Relaxed structures from a DFT study of these cases:
- a 2-atom Rh cluster on α-cristobalite SiO2(101) with 4.9 Cl per nm²
- a single Rh adatom on α-cristobalite SiO2(101) with 4.9 Cl per nm²
- a 3-atom Rh cluster on α-cristobalite SiO2(101) with 4.9 Cl per nm²
- a 4-atom Rh cluster on α-cristobalite SiO2(101) with 4.9 Cl per nm²
- a 5-atom Rh cluster on α-cristobalite SiO2(101) with 4.9 Cl per nm²
- a 6-atom Rh cluster on α-cristobalite SiO2(101) with 4.9 Cl per nm²

They can include metastable forms and reference structures, such as a clean host or a free molecule. Learned potentials proposed many of the starting structures, and made any amorphous part.

A slab (Cl8H8O56Rh2Si32), relaxed in r2SCAN+rVV10 with the first 40 atoms held:
106
Lattice="12.8567 0 0 -2.0524 12.6918 0 0 0 27.2" pbc="T T F"
H 7.08 2.814 2
H 3.353 5.987 2
H -0.375 9.16 2
H 8.755 12.333 2
H 1.73 0.184 2.474
H 10.859 3.357 2.474
H 7.132 6.53 2.474
H 3.405 9.703 2.474
O 5.86 1.102 3.332
O 2.133 4.275 3.332
O 11.262 7.448 3.332
O 7.535 10.621 3.332
Si 6.589 2.542 3.355
Si 2.862 5.715 3.355
Si -0.866 8.888 3.355
Si 8.264 12.061 3.355
Si 2.254 0.294 3.843
O 9.267 0.518 3.774
Si 11.383 3.467 3.843
O 5.539 3.691 3.774
Si 7.656 6.64 3.843
O 1.812 6.864 3.774
Si 3.929 9.813 3.843
O 10.941 10.037 3.774
O 0 2.816 3.898
O 9.129 5.989 3.898
O 5.402 9.162 3.898
O 1.675 12.335 3.898
Si 5.232 0.017 4.345
O 2.383 1.84 4.29
Si 1.505 3.19 4.345
O 11.512 5.013 4.29
Si 10.634 6.363 4.345
O 7.785 8.186 4.29
Si 6.907 9.536 4.345
O 4.058 11.359 4.29
O 7.806 2.578 4.414
O 4.078 5.75 4.414
O 0.351 8.923 4.414
O 9.48 12.096 4.414
Si 9.103 1.72 4.839
Si 5.379 4.906 4.847
Si 1.654 8.066 4.849
O 10.409 2.67 4.872
O 6.696 5.836 4.862
O 2.946 9.034 4.858
Si 10.77 11.229 4.861
O -0.778 12.186 4.866
O 10.772 6.964 5.823
O 6.999 10.216 5.812
O 5.191 0.597 5.859
O 1.475 3.764 5.861
O 8.845 1.149 6.325
O 1.524 7.456 6.335
O 10.505 10.63 6.332
O 5.168 4.436 6.38
O 5.525 8.438 6.955
Si 6.256 9.868 7.196
Si 4.572 0.402 7.339
O 9.383 5.291 7.288
Si 10.118 6.746 7.269
Si 0.932 3.544 7.369
O 9.067 7.948 7.445
O 1.618 11.752 7.411
O 0.233 2.082 7.477
O 5.248 11.095 7.537
O 3.688 1.694 7.723
Si 9.423 1.287 7.822
O -0.114 4.721 7.754
Si 2.057 7.702 7.848
O 10.895 0.654 7.891
Si 5.748 4.625 7.875
Si 10.953 10.69 7.888
O 7.207 3.931 7.955
O -0.403 10.072 7.989
O 3.549 7.127 8.072
O 2.079 9.287 8.172
O 9.543 2.838 8.275
Si 8.744 4.225 8.3
Si 5.079 7.626 8.336
O -1.733 12.246 8.335
O 5.796 0.354 8.402
Si 12.395 0.956 8.41
O 2.164 3.673 8.407
O 5.961 6.183 8.351
O 11.265 6.777 8.408
O 7.336 9.824 8.44
Si 1.093 10.547 8.368
Si 5.079 12.209 8.69
O 8.412 0.486 8.8
Si 3.487 2.859 8.831
Si -0.257 5.949 8.812
O 1.028 6.913 8.803
Si 8.641 8.803 8.793
O 9.897 9.892 8.814
O 4.75 3.865 8.875
Rh 7.465 7.082 9.817
Rh 5.857 8.948 9.911
Cl 8.87 4.996 10.21
Cl 12.349 1.609 10.325
Cl 1.147 11.155 10.297
Cl 4.841 11.286 10.511
Cl 3.272 2.081 10.676
Cl -0.449 5.245 10.693
Cl 8.728 8.487 11.114
Cl 4.55 7.8 11.338

A slab (Cl8H8O56Rh2Si32, net moment 4 μB), relaxed in r2SCAN+rVV10 with the first 40 atoms held:
106
Lattice="12.8567 0 0 -2.0524 12.6918 0 0 0 27.2" pbc="T T F"
H 7.08 2.814 2
H 3.353 5.987 2
H -0.375 9.16 2
H 8.755 12.333 2
H 1.73 0.184 2.474
H 10.859 3.357 2.474
H 7.132 6.53 2.474
H 3.405 9.703 2.474
O 5.86 1.102 3.332
O 2.133 4.275 3.332
O 11.262 7.448 3.332
O 7.535 10.621 3.332
Si 6.589 2.542 3.355
Si 2.862 5.715 3.355
Si -0.866 8.888 3.355
Si 8.264 12.061 3.355
Si 2.254 0.294 3.843
O 9.267 0.518 3.774
Si 11.383 3.467 3.843
O 5.539 3.691 3.774
Si 7.656 6.64 3.843
O 1.812 6.864 3.774
Si 3.929 9.813 3.843
O 10.941 10.037 3.774
O 0 2.816 3.898
O 9.129 5.989 3.898
O 5.402 9.162 3.898
O 1.675 12.335 3.898
Si 5.232 0.017 4.345
O 2.383 1.84 4.29
Si 1.505 3.19 4.345
O 11.512 5.013 4.29
Si 10.634 6.363 4.345
O 7.785 8.186 4.29
Si 6.907 9.536 4.345
O 4.058 11.359 4.29
O 7.806 2.578 4.414
O 4.078 5.75 4.414
O 0.351 8.923 4.414
O 9.48 12.096 4.414
Si 9.104 1.718 4.842
Si 5.378 4.893 4.844
Si 1.648 8.065 4.842
Si 10.777 11.237 4.842
O 10.408 2.673 4.864
O 6.68 5.848 4.864
O 2.952 9.021 4.864
O -0.776 12.193 4.864
O 5.264 0.645 5.835
O 1.532 3.818 5.835
O 10.672 6.996 5.832
O 6.934 10.168 5.833
O 8.904 1.107 6.319
O 5.194 4.298 6.333
O 1.45 7.459 6.322
O 10.577 10.631 6.321
Si 4.77 0.369 7.343
Si 1.016 3.557 7.34
Si 10.172 6.735 7.344
Si 6.44 9.907 7.348
O 0.291 2.117 7.374
O 9.441 5.297 7.365
O 5.712 8.468 7.377
O 1.985 11.627 7.375
O 11.036 0.603 7.801
Si 9.565 1.273 7.784
O 3.71 1.516 7.769
O 7.327 3.804 7.826
Si 5.858 4.465 7.799
O -0.014 4.711 7.78
O 3.589 6.96 7.789
Si 2.113 7.614 7.788
O 9.131 7.89 7.773
O -0.143 10.131 7.793
Si -1.618 10.788 7.787
O 5.403 11.063 7.786
O 9.727 2.83 8.166
O 5.979 6.014 8.218
O 2.255 9.169 8.195
O -1.467 12.346 8.183
Si 12.521 0.968 8.314
Si 8.827 4.156 8.323
Si 5.066 7.338 8.329
Si 1.342 10.487 8.315
O 6.011 0.449 8.368
O 2.273 3.611 8.359
O 11.42 6.797 8.367
O 7.695 9.971 8.36
O 8.607 0.524 8.837
Si 3.561 2.755 8.784
O 4.887 3.667 8.823
Si -0.161 5.93 8.838
O 1.163 6.846 8.833
Si 8.969 9.102 8.833
O 10.288 10.029 8.839
Si 5.244 12.281 8.841
Cl 12.477 1.583 10.239
Cl 8.825 4.765 10.241
Cl 4.977 8.002 10.229
Cl 1.275 11.116 10.234
Cl 3.33 2.088 10.704
Cl -0.415 5.248 10.713
Cl 8.684 8.411 10.702
Cl 4.97 11.616 10.719
Rh 5.047 3.896 11.604
Rh 6.165 5.465 12.712

A slab (Cl8H8O56Rh2Si32, net moment 2 μB), relaxed in PBEsol with the first 40 atoms held:
106
Lattice="12.8567 0 0 -2.0524 12.6918 0 0 0 27.2" pbc="T T F"
H 7.08 2.814 2
H 3.353 5.987 2
H -0.375 9.16 2
H 8.755 12.333 2
H 1.73 0.184 2.474
H 10.859 3.357 2.474
H 7.132 6.53 2.474
H 3.405 9.703 2.474
O 5.86 1.102 3.332
O 2.133 4.275 3.332
O 11.262 7.448 3.332
O 7.535 10.621 3.332
Si 6.589 2.542 3.355
Si 2.862 5.715 3.355
Si -0.866 8.888 3.355
Si 8.264 12.061 3.355
Si 2.254 0.294 3.843
O 9.267 0.518 3.774
Si 11.383 3.467 3.843
O 5.539 3.691 3.774
Si 7.656 6.64 3.843
O 1.812 6.864 3.774
Si 3.929 9.813 3.843
O 10.941 10.037 3.774
O 0 2.816 3.898
O 9.129 5.989 3.898
O 5.402 9.162 3.898
O 1.675 12.335 3.898
Si 5.232 0.017 4.345
O 2.383 1.84 4.29
Si 1.505 3.19 4.345
O 11.512 5.013 4.29
Si 10.634 6.363 4.345
O 7.785 8.186 4.29
Si 6.907 9.536 4.345
O 4.058 11.359 4.29
O 7.806 2.578 4.414
O 4.078 5.75 4.414
O 0.351 8.923 4.414
O 9.48 12.096 4.414
Si 5.378 4.894 4.847
Si 9.107 1.716 4.857
O 10.411 2.681 4.883
O 6.687 5.85 4.881
Si 1.655 8.063 4.86
O 2.958 9.027 4.882
Si 10.784 11.239 4.855
O -0.769 12.198 4.883
O 5.173 0.689 5.807
O 1.599 3.82 5.85
O 6.916 10.191 5.844
O 10.634 6.901 5.878
O 8.946 1.094 6.346
O 5.166 4.307 6.338
O 1.485 7.474 6.363
O 10.617 10.633 6.351
Si 4.885 0.405 7.37
O 0.456 2.082 7.391
Si 1.167 3.533 7.388
Si 10.251 6.693 7.44
O 5.836 8.453 7.434
Si 6.52 9.917 7.398
O 2.205 11.617 7.539
O 7.392 3.809 7.641
O 11.185 0.606 7.712
O 9.557 5.265 7.726
O -0.013 10.154 7.742
Si 9.687 1.213 7.788
Si 5.914 4.465 7.767
O 0.098 4.663 7.849
O 3.687 6.959 7.779
Si 2.198 7.602 7.821
Si -1.51 10.78 7.796
O 3.804 1.491 7.899
O 9.21 7.859 7.854
O 5.45 10.981 7.99
O 6.335 0.586 8.059
O 6.101 6.007 8.223
O -1.348 12.326 8.248
Si 12.64 0.957 8.326
O 9.785 2.762 8.251
O 11.586 6.846 8.347
O 2.341 9.144 8.294
O 7.84 10.013 8.338
O 2.4 3.573 8.444
Si 8.794 4.023 8.421
Si 5.161 7.316 8.355
Si 1.439 10.48 8.389
Si 5.354 12.369 8.845
O 8.879 0.335 8.878
Si 3.72 2.743 8.924
O 4.989 3.731 8.864
Si -0.052 5.914 8.87
O 1.307 6.791 8.901
Si 9.079 9.117 8.865
O 10.442 9.99 8.882
Cl 12.517 1.575 10.252
Cl 5.053 7.907 10.29
Cl 1.23 11.047 10.33
Cl 8.462 4.382 10.435
Rh 7.091 2.452 10.761
Cl -0.434 5.282 10.752
Cl 8.745 8.491 10.759
Cl 4.751 11.898 10.778
Rh 5.285 0.929 10.884
Cl 3.47 2.302 10.94

A slab (Cl8H8O56Rh2Si32, net moment 2 μB), relaxed in rev-vdW-DF2 with the first 40 atoms held:
106
Lattice="12.8567 0 0 -2.0524 12.6918 0 0 0 27.2" pbc="T T F"
H 7.08 2.814 2
H 3.353 5.987 2
H -0.375 9.16 2
H 8.755 12.333 2
H 1.73 0.184 2.474
H 10.859 3.357 2.474
H 7.132 6.53 2.474
H 3.405 9.703 2.474
O 5.86 1.102 3.332
O 2.133 4.275 3.332
O 11.262 7.448 3.332
O 7.535 10.621 3.332
Si 6.589 2.542 3.355
Si 2.862 5.715 3.355
Si -0.866 8.888 3.355
Si 8.264 12.061 3.355
Si 2.254 0.294 3.843
O 9.267 0.518 3.774
Si 11.383 3.467 3.843
O 5.539 3.691 3.774
Si 7.656 6.64 3.843
O 1.812 6.864 3.774
Si 3.929 9.813 3.843
O 10.941 10.037 3.774
O 0 2.816 3.898
O 9.129 5.989 3.898
O 5.402 9.162 3.898
O 1.675 12.335 3.898
Si 5.232 0.017 4.345
O 2.383 1.84 4.29
Si 1.505 3.19 4.345
O 11.512 5.013 4.29
Si 10.634 6.363 4.345
O 7.785 8.186 4.29
Si 6.907 9.536 4.345
O 4.058 11.359 4.29
O 7.806 2.578 4.414
O 4.078 5.75 4.414
O 0.351 8.923 4.414
O 9.48 12.096 4.414
Si 9.106 1.714 4.863
O 10.413 2.68 4.893
Si 5.378 4.891 4.854
O 6.688 5.85 4.89
Si 1.652 8.06 4.865
O 2.958 9.026 4.892
Si 10.781 11.235 4.86
O -0.768 12.197 4.892
O 5.178 0.692 5.814
O 1.591 3.831 5.848
O 6.922 10.2 5.844
O 10.65 6.939 5.868
O 8.933 1.08 6.349
O 5.17 4.281 6.34
O 10.598 10.609 6.348
O 1.474 7.444 6.359
Si 4.862 0.403 7.374
O 0.439 2.074 7.376
Si 1.134 3.538 7.381
Si 10.241 6.704 7.421
O 5.829 8.433 7.405
Si 6.507 9.905 7.391
O 2.177 11.611 7.529
O 9.56 5.252 7.636
O 11.179 0.567 7.714
O 7.394 3.761 7.671
O -0.019 10.107 7.718
Si 9.684 1.192 7.791
Si 5.918 4.436 7.776
O 0.051 4.661 7.837
O 3.688 6.915 7.765
Si 2.201 7.571 7.814
O 9.177 7.85 7.846
Si -1.513 10.75 7.789
O 3.779 1.484 7.923
O 5.418 10.964 7.967
O 6.293 0.577 8.115
O 9.8 2.747 8.25
O 6.12 5.987 8.211
O -1.33 12.305 8.221
Si 12.644 0.931 8.313
Si 5.166 7.291 8.337
O 2.359 9.124 8.263
O 2.365 3.591 8.445
Si 8.823 4.026 8.393
O 11.56 6.854 8.36
O 7.814 10.006 8.356
Si 1.433 10.448 8.372
O 8.85 0.33 8.879
Si 3.682 2.756 8.929
O 4.968 3.723 8.868
Si -0.076 5.911 8.873
O 1.297 6.773 8.899
Si 9.06 9.105 8.873
O 10.43 9.976 8.882
Si 5.335 12.339 8.85
Cl 12.526 1.542 10.25
Cl 5.048 7.9 10.275
Cl 1.194 10.982 10.325
Cl 8.539 4.46 10.403
Cl -0.459 5.263 10.757
Cl 8.737 8.454 10.767
Cl 4.776 11.859 10.799
Cl 3.43 2.303 10.948
Rh 7.094 2.52 10.948
Rh 5.308 0.94 10.995

A slab (Cl8H8O56Rh3Si32, net moment 3 μB), relaxed in r2SCAN+rVV10 with the first 40 atoms held:
107
Lattice="12.8567 0 0 -2.0524 12.6918 0 0 0 27.2" pbc="T T F"
H 7.08 2.814 2
H 3.353 5.987 2
H -0.375 9.16 2
H 8.755 12.333 2
H 1.73 0.184 2.474
H 10.859 3.357 2.474
H 7.132 6.53 2.474
H 3.405 9.703 2.474
O 5.86 1.102 3.332
O 2.133 4.275 3.332
O 11.262 7.448 3.332
O 7.535 10.621 3.332
Si 6.589 2.542 3.355
Si 2.862 5.715 3.355
Si -0.866 8.888 3.355
Si 8.264 12.061 3.355
Si 2.254 0.294 3.843
O 9.267 0.518 3.774
Si 11.383 3.467 3.843
O 5.539 3.691 3.774
Si 7.656 6.64 3.843
O 1.812 6.864 3.774
Si 3.929 9.813 3.843
O 10.941 10.037 3.774
O 0 2.816 3.898
O 9.129 5.989 3.898
O 5.402 9.162 3.898
O 1.675 12.335 3.898
Si 5.232 0.017 4.345
O 2.383 1.84 4.29
Si 1.505 3.19 4.345
O 11.512 5.013 4.29
Si 10.634 6.363 4.345
O 7.785 8.186 4.29
Si 6.907 9.536 4.345
O 4.058 11.359 4.29
O 7.806 2.578 4.414
O 4.078 5.75 4.414
O 0.351 8.923 4.414
O 9.48 12.096 4.414
Si 9.102 1.717 4.839
Si 5.383 4.895 4.843
Si 1.648 8.065 4.841
Si 10.777 11.237 4.844
O 10.406 2.674 4.867
O 6.68 5.856 4.861
O 2.952 9.019 4.866
O -0.775 12.192 4.866
O 5.242 0.649 5.836
O 1.53 3.81 5.842
O 10.674 6.973 5.843
O 6.927 10.172 5.834
O 8.897 1.088 6.308
O 5.244 4.289 6.324
O 1.43 7.457 6.316
O 10.575 10.629 6.325
Si 4.734 0.371 7.343
O 0.238 2.118 7.35
Si 0.994 3.545 7.342
Si 6.423 9.918 7.346
O 9.422 5.318 7.436
Si 10.175 6.744 7.359
O 5.682 8.484 7.376
O 1.976 11.612 7.361
O 11.019 0.562 7.805
Si 9.56 1.253 7.77
O 3.649 1.48 7.796
Si 5.852 4.463 7.818
O -0.032 4.713 7.773
O 3.571 6.95 7.769
Si 2.098 7.61 7.778
O 9.14 7.915 7.754
O -0.158 10.121 7.81
Si -1.627 10.792 7.794
O 5.391 11.078 7.791
O 7.328 3.807 7.914
O 9.749 2.818 8.12
O 5.986 6.037 8.165
O 2.248 9.163 8.188
O -1.466 12.352 8.18
Si 12.503 0.962 8.304
Si 8.842 4.126 8.34
Si 5.043 7.328 8.302
Si 1.334 10.481 8.312
O 5.979 0.454 8.366
O 2.218 3.57 8.395
O 11.414 6.799 8.393
O 7.673 9.972 8.367
O 4.845 3.634 8.741
O 8.583 0.548 8.835
Si 3.532 2.738 8.807
Si -0.16 5.924 8.842
O 1.159 6.846 8.834
Si 8.957 9.111 8.827
Si 5.22 12.302 8.838
O 10.268 10.05 8.852
Cl 12.456 1.591 10.224
Cl 4.896 8.155 10.182
Cl 1.286 11.109 10.234
Cl 9.028 4.614 10.328
Cl 3.32 2.057 10.731
Cl -0.375 5.238 10.722
Cl 8.657 8.367 10.678
Cl 4.958 11.65 10.725
Rh 4.62 5.984 11.337
Rh 6.837 5.183 11.396
Rh 5.022 3.685 11.771

A slab (Cl8H8O56Rh3Si32, net moment 3 μB), relaxed in r2SCAN+rVV10 with the first 40 atoms held:
107
Lattice="12.8567 0 0 -2.0524 12.6918 0 0 0 27.2" pbc="T T F"
H 7.08 2.814 2
H 3.353 5.987 2
H -0.375 9.16 2
H 8.755 12.333 2
H 1.73 0.184 2.474
H 10.859 3.357 2.474
H 7.132 6.53 2.474
H 3.405 9.703 2.474
O 5.86 1.102 3.332
O 2.133 4.275 3.332
O 11.262 7.448 3.332
O 7.535 10.621 3.332
Si 6.589 2.542 3.355
Si 2.862 5.715 3.355
Si -0.866 8.888 3.355
Si 8.264 12.061 3.355
Si 2.254 0.294 3.843
O 9.267 0.518 3.774
Si 11.383 3.467 3.843
O 5.539 3.691 3.774
Si 7.656 6.64 3.843
O 1.812 6.864 3.774
Si 3.929 9.813 3.843
O 10.941 10.037 3.774
O 0 2.816 3.898
O 9.129 5.989 3.898
O 5.402 9.162 3.898
O 1.675 12.335 3.898
Si 5.232 0.017 4.345
O 2.383 1.84 4.29
Si 1.505 3.19 4.345
O 11.512 5.013 4.29
Si 10.634 6.363 4.345
O 7.785 8.186 4.29
Si 6.907 9.536 4.345
O 4.058 11.359 4.29
O 7.806 2.578 4.414
O 4.078 5.75 4.414
O 0.351 8.923 4.414
O 9.48 12.096 4.414
Si 9.103 1.718 4.847
Si 5.376 4.892 4.843
Si 1.65 8.065 4.844
Si 10.777 11.239 4.84
O 10.407 2.674 4.866
O 6.68 5.847 4.866
O 2.953 9.021 4.866
O -0.774 12.192 4.867
O 5.257 0.65 5.83
O 1.545 3.827 5.833
O 10.668 6.986 5.836
O 6.937 10.167 5.835
O 8.909 1.114 6.329
O 5.178 4.287 6.324
O 1.459 7.461 6.326
O 10.572 10.637 6.323
O 0.342 2.094 7.347
Si 1.054 3.545 7.343
Si 4.787 0.39 7.35
O 9.447 5.288 7.401
Si 10.18 6.724 7.351
O 5.725 8.463 7.386
Si 6.455 9.902 7.353
O 2.031 11.631 7.412
O -0.108 10.135 7.734
O 11.06 0.63 7.775
Si 9.574 1.266 7.797
O 3.731 1.529 7.789
O 7.322 3.781 7.787
Si 5.849 4.442 7.786
O -0.003 4.679 7.795
O 3.603 6.956 7.799
Si 2.125 7.608 7.792
O 9.138 7.878 7.781
Si -1.589 10.772 7.773
O 5.416 11.049 7.806
O 9.725 2.823 8.199
O 6.003 5.997 8.193
O 2.269 9.16 8.213
O -1.455 12.325 8.208
O 6.057 0.483 8.336
Si 12.547 0.96 8.288
Si 8.804 4.136 8.323
Si 5.089 7.317 8.32
Si 1.359 10.484 8.318
O 2.297 3.609 8.37
O 11.438 6.787 8.36
O 7.72 9.954 8.357
O 8.631 0.501 8.847
Si 3.583 2.751 8.838
O 4.898 3.681 8.838
Si -0.147 5.913 8.834
O 1.179 6.826 8.834
Si 9.001 9.108 8.827
O 10.358 9.97 8.832
Si 5.253 12.282 8.843
Cl 12.583 1.68 10.208
Cl 5.034 7.935 10.246
Cl 1.199 11.079 10.243
Cl 8.72 4.722 10.257
Cl 3.325 2.073 10.718
Cl -0.433 5.253 10.716
Cl 8.753 8.264 10.68
Cl 4.858 11.625 10.703
Rh 9.74 12.182 11.073
Rh 8.296 10.429 11.781
Rh 7.812 12.658 12.353

A slab (Cl8H8O56Rh3Si32, net moment 3 μB), relaxed in r2SCAN+rVV10 with the first 40 atoms held:
107
Lattice="12.8567 0 0 -2.0524 12.6918 0 0 0 27.2" pbc="T T F"
H 7.08 2.814 2
H 3.353 5.987 2
H -0.375 9.16 2
H 8.755 12.333 2
H 1.73 0.184 2.474
H 10.859 3.357 2.474
H 7.132 6.53 2.474
H 3.405 9.703 2.474
O 5.86 1.102 3.332
O 2.133 4.275 3.332
O 11.262 7.448 3.332
O 7.535 10.621 3.332
Si 6.589 2.542 3.355
Si 2.862 5.715 3.355
Si -0.866 8.888 3.355
Si 8.264 12.061 3.355
Si 2.254 0.294 3.843
O 9.267 0.518 3.774
Si 11.383 3.467 3.843
O 5.539 3.691 3.774
Si 7.656 6.64 3.843
O 1.812 6.864 3.774
Si 3.929 9.813 3.843
O 10.941 10.037 3.774
O 0 2.816 3.898
O 9.129 5.989 3.898
O 5.402 9.162 3.898
O 1.675 12.335 3.898
Si 5.232 0.017 4.345
O 2.383 1.84 4.29
Si 1.505 3.19 4.345
O 11.512 5.013 4.29
Si 10.634 6.363 4.345
O 7.785 8.186 4.29
Si 6.907 9.536 4.345
O 4.058 11.359 4.29
O 7.806 2.578 4.414
O 4.078 5.75 4.414
O 0.351 8.923 4.414
O 9.48 12.096 4.414
Si 9.103 1.718 4.838
Si 5.384 4.895 4.842
Si 1.648 8.065 4.841
Si 10.777 11.237 4.844
O 10.406 2.674 4.866
O 6.68 5.856 4.86
O 2.952 9.019 4.866
O -0.775 12.192 4.865
O 5.239 0.649 5.836
O 1.528 3.81 5.842
O 10.673 6.97 5.844
O 6.927 10.171 5.834
O 8.898 1.088 6.307
O 5.244 4.286 6.32
O 1.433 7.456 6.317
O 10.576 10.629 6.324
Si 4.734 0.365 7.343
Si 0.997 3.542 7.342
Si 6.42 9.908 7.345
O 0.245 2.114 7.351
O 9.43 5.311 7.444
Si 10.177 6.739 7.361
O 5.681 8.474 7.365
O 1.976 11.606 7.356
O 11.022 0.561 7.802
Si 9.561 1.248 7.769
O 3.648 1.469 7.807
Si 5.856 4.461 7.811
O -0.03 4.707 7.778
O 3.57 6.947 7.774
Si 2.099 7.608 7.78
O 9.14 7.907 7.755
O -0.159 10.118 7.812
Si -1.628 10.789 7.795
O 5.388 11.065 7.797
O 7.332 3.803 7.907
O 9.75 2.812 8.125
O 5.991 6.035 8.155
O 2.245 9.16 8.192
O -1.467 12.348 8.185
Si 12.505 0.96 8.304
Si 8.842 4.119 8.343
Si 5.044 7.323 8.305
Si 1.334 10.48 8.312
O 5.981 0.446 8.363
O 2.224 3.568 8.393
O 11.418 6.798 8.392
O 7.668 9.959 8.368
O 4.853 3.626 8.732
O 8.586 0.537 8.83
Si 3.536 2.736 8.806
Si -0.158 5.921 8.843
O 1.16 6.842 8.835
Si 8.956 9.104 8.826
O 10.264 10.046 8.85
Si 5.221 12.295 8.837
Cl 12.457 1.592 10.224
Cl 4.906 8.19 10.169
Cl 1.291 11.117 10.23
Cl 9.019 4.597 10.336
Cl 3.334 2.079 10.741
Cl -0.379 5.24 10.723
Cl 8.662 8.36 10.678
Cl 4.959 11.659 10.73
Rh 4.61 6.023 11.276
Rh 6.837 5.238 11.357
Rh 5.03 3.728 11.74

A slab (Cl8H8O56Rh3Si32, net moment 3 μB), relaxed in r2SCAN+rVV10 with the first 40 atoms held:
107
Lattice="12.8567 0 0 -2.0524 12.6918 0 0 0 27.2" pbc="T T F"
H 7.08 2.814 2
H 3.353 5.987 2
H -0.375 9.16 2
H 8.755 12.333 2
H 1.73 0.184 2.474
H 10.859 3.357 2.474
H 7.132 6.53 2.474
H 3.405 9.703 2.474
O 5.86 1.102 3.332
O 2.133 4.275 3.332
O 11.262 7.448 3.332
O 7.535 10.621 3.332
Si 6.589 2.542 3.355
Si 2.862 5.715 3.355
Si -0.866 8.888 3.355
Si 8.264 12.061 3.355
Si 2.254 0.294 3.843
O 9.267 0.518 3.774
Si 11.383 3.467 3.843
O 5.539 3.691 3.774
Si 7.656 6.64 3.843
O 1.812 6.864 3.774
Si 3.929 9.813 3.843
O 10.941 10.037 3.774
O 0 2.816 3.898
O 9.129 5.989 3.898
O 5.402 9.162 3.898
O 1.675 12.335 3.898
Si 5.232 0.017 4.345
O 2.383 1.84 4.29
Si 1.505 3.19 4.345
O 11.512 5.013 4.29
Si 10.634 6.363 4.345
O 7.785 8.186 4.29
Si 6.907 9.536 4.345
O 4.058 11.359 4.29
O 7.806 2.578 4.414
O 4.078 5.75 4.414
O 0.351 8.923 4.414
O 9.48 12.096 4.414
Si 9.103 1.719 4.842
Si 5.376 4.891 4.843
Si 1.649 8.064 4.846
Si 10.779 11.238 4.844
O 10.407 2.674 4.866
O 6.679 5.848 4.865
O 2.953 9.02 4.865
O -0.775 12.192 4.867
O 5.273 0.663 5.829
O 1.534 3.81 5.835
O 10.665 6.995 5.834
O 6.933 10.167 5.834
O 8.904 1.113 6.322
O 5.177 4.284 6.322
O 1.449 7.471 6.33
O 10.589 10.635 6.332
Si 4.77 0.378 7.335
Si 10.18 6.709 7.345
Si 6.428 9.897 7.34
O 2.003 11.618 7.315
O 0.308 2.124 7.41
Si 1.038 3.564 7.351
O 9.441 5.277 7.366
O 5.719 8.45 7.379
O 11.042 0.608 7.792
Si 9.568 1.267 7.787
O 3.717 1.51 7.796
O 7.318 3.778 7.791
Si 5.842 4.433 7.787
O 0.001 4.722 7.766
O 3.589 6.957 7.793
Si 2.109 7.608 7.802
O 9.121 7.858 7.781
O -0.125 10.153 7.815
Si -1.599 10.803 7.794
O 5.388 11.041 7.787
O 9.715 2.82 8.201
O 5.986 5.988 8.197
O 2.269 9.168 8.21
O -1.472 12.351 8.212
Si 12.518 0.978 8.338
Si 8.802 4.141 8.314
Si 5.072 7.308 8.317
Si 1.375 10.498 8.289
O 6.01 0.429 8.368
O 2.302 3.623 8.354
O 11.42 6.778 8.367
O 7.69 9.965 8.351
O 8.615 0.497 8.83
Si 3.568 2.747 8.834
O 4.898 3.656 8.832
O 1.173 6.829 8.843
Si 8.96 9.091 8.799
O 10.293 10.012 8.835
Si 5.244 12.267 8.836
Si -0.155 5.92 8.853
Cl 8.737 4.783 10.229
Cl 5.019 7.932 10.239
Cl 1.444 11.303 10.172
Cl 12.43 1.554 10.267
Cl 3.277 2.099 10.717
Cl -0.423 5.145 10.684
Cl 8.707 8.455 10.72
Cl 5.001 11.59 10.718
Rh 11.176 9.02 10.973
Rh 0.597 9.422 11.514
Rh -0.734 8.073 12.909
